Relaxed crystal structures

LiMnSb (F-43m), relaxed in r2SCAN+rVV10:
{"group": "F-43m", "cell": {"a": 6.425}, "sites": [["Li", "4b", 0.5, 0.5, 0.5], ["Mn", "4a", 0, 0, 0], ["Sb", "4c", 0.25, 0.25, 0.25]]}

LiMnBi (P4/nmm), relaxed in r2SCAN+rVV10:
{"group": "P4/nmm", "origin": 2, "cell": {"a": 4.594, "c": 6.751}, "sites": [["Li", "2b", 0.75, 0.25, 0.5], ["Mn", "2a", 0.75, 0.25, 0], ["Bi", "2c", 0.25, 0.25, 0.7547]]}

MnAgAs (P4/nmm), relaxed in r2SCAN+rVV10:
{"group": "P4/nmm", "origin": 2, "cell": {"a": 4.255, "c": 6.261}, "sites": [["Ag", "2b", 0.75, 0.25, 0.5], ["Mn", "2a", 0.75, 0.25, 0], ["As", "2c", 0.25, 0.25, 0.7785]]}

NaMnBi (P63mc), relaxed in r2SCAN+rVV10:
{"group": "P6_3mc", "cell": {"a": 4.822, "c": 7.478}, "sites": [["Na", "2a", 0, 0, 0.19], ["Mn", "2b", "1/3", "2/3", -0.0029], ["Bi", "2b", "1/3", "2/3", 0.3968]]}
